Relaxed surfaces of VGeSi (P4/nmm)

Miller indices refer to the conventional cell with roughly a = 3.3 Å, c = 7.7 Å. A slab's termination, or an adsorbate's site, needn't be the most stable one. Unless it was free, the lattice is the bulk crystal's, which may come from another functional.

A (001) slab (16 Ge, 16 Si and 16 V atoms), relaxed in r2SCAN:
48
Lattice="4.7626 0 0 0 9.5645 0 0 0 28.3314" pbc="T T F"
Ge 1.191 0 7.747
Ge 3.572 2.391 7.747
Ge 1.191 4.782 7.747
Ge 3.572 7.173 7.747
V 3.572 0 8.496
V 1.191 2.391 8.496
V 3.572 4.782 8.496
V 1.191 7.174 8.496
Si 0 1.196 10.414
Si 2.381 1.196 10.414
Si 0 3.587 10.414
Si 2.381 3.587 10.414
Si 0 5.978 10.414
Si 2.381 5.978 10.414
Si 0 8.369 10.414
Si 2.381 8.369 10.414
V 1.191 0 12.224
V 3.572 2.391 12.224
V 1.191 4.782 12.224
V 3.572 7.173 12.224
Ge 3.572 0 13.395
Ge 1.191 2.391 13.395
Ge 3.572 4.782 13.395
Ge 1.191 7.173 13.395
Ge 1.191 0 14.936
Ge 3.572 2.391 14.936
Ge 1.191 4.782 14.936
Ge 3.572 7.173 14.936
V 3.572 0 16.108
V 1.191 2.391 16.108
V 3.572 4.782 16.108
V 1.191 7.173 16.108
Si 0 1.196 17.917
Si 2.381 1.196 17.917
Si 0 3.587 17.917
Si 2.381 3.587 17.917
Si 0 5.978 17.917
Si 2.381 5.978 17.917
Si 0 8.369 17.917
Si 2.381 8.369 17.917
V 1.191 0 19.835
V 3.572 2.391 19.835
V 1.191 4.782 19.835
V 3.572 7.174 19.835
Ge 3.572 0 20.584
Ge 1.191 2.391 20.584
Ge 3.572 4.782 20.584
Ge 1.191 7.173 20.584
